Relaxed structures: F-43m GaN(110) on F-43m LiZnP(110)

3 cells of GaN(110) on 2 of LiZnP(110), with [1-1-2] along [001]; the film is strained by +3.3% and +3.3% in the plane and −1.4% along its normal. The learned potential PET-MAD placed the film on the substrate, for up to three pairs of terminations. DFT then relaxed up to 6 Å on each side of the interface, with the rest of the substrate held and the rest of the film rigid, and the same atoms of each slab alone.

The strained slab of F-43m GaN(110) alone (36 Ga and 36 N atoms), relaxed in r2SCAN+rVV10:
72
Lattice="0 5.6894 0 -8.0461 0 0 0 0 30.24" pbc="T T F"
N -7.387 0.177 6.549
N -4.705 2.074 6.549
N -2.023 3.97 6.549
Ga -6.54 1.825 6.753
Ga -3.858 3.721 6.753
Ga -1.176 5.617 6.753
Ga -3.982 1.051 8.029
Ga -1.3 2.948 8.029
Ga -6.664 4.844 8.029
N -2.005 1.101 8.062
N -7.369 2.997 8.063
N -4.687 4.894 8.063
N -7.356 0.133 9.645
N -4.673 2.029 9.645
N -1.992 3.926 9.645
Ga -1.307 0.112 9.663
Ga -6.671 2.009 9.663
Ga -3.989 3.905 9.663
Ga -3.994 1.067 11.202
N -1.997 1.088 11.207
N -7.361 2.985 11.207
Ga -1.312 2.964 11.202
Ga -6.676 4.86 11.202
N -4.679 4.881 11.207
N -7.359 0.136 12.768
Ga -1.31 0.117 12.768
Ga -6.674 2.014 12.768
N -4.677 2.033 12.768
Ga -3.992 3.91 12.768
N -1.995 3.929 12.768
Ga -3.992 1.065 14.335
N -1.995 1.084 14.335
N -7.359 2.981 14.335
Ga -1.31 2.962 14.335
Ga -6.674 4.858 14.335
N -4.677 4.877 14.335
N -7.359 0.136 15.902
Ga -1.31 0.117 15.902
Ga -6.674 2.014 15.902
N -4.677 2.033 15.902
Ga -3.992 3.91 15.902
N -1.995 3.929 15.902
Ga -3.992 1.065 17.469
N -1.995 1.084 17.469
N -7.359 2.981 17.469
Ga -1.31 2.962 17.469
Ga -6.674 4.858 17.469
N -4.677 4.877 17.469
N -7.359 0.136 19.036
Ga -1.31 0.117 19.036
Ga -6.674 2.014 19.036
N -4.677 2.033 19.036
Ga -3.992 3.91 19.036
N -1.995 3.929 19.036
Ga -3.986 1.058 20.574
N -1.988 1.076 20.602
N -7.352 2.973 20.602
Ga -1.304 2.954 20.574
Ga -6.668 4.851 20.574
N -4.67 4.869 20.602
N -7.366 0.148 22.179
Ga -1.296 0.1 22.214
Ga -6.66 1.996 22.214
N -4.684 2.045 22.179
Ga -3.978 3.893 22.214
N -2.002 3.941 22.179
Ga -3.854 0.878 23.485
Ga -1.172 2.775 23.485
Ga -6.536 4.671 23.485
N -2.02 1.13 23.692
N -7.384 3.026 23.692
N -4.702 4.923 23.692
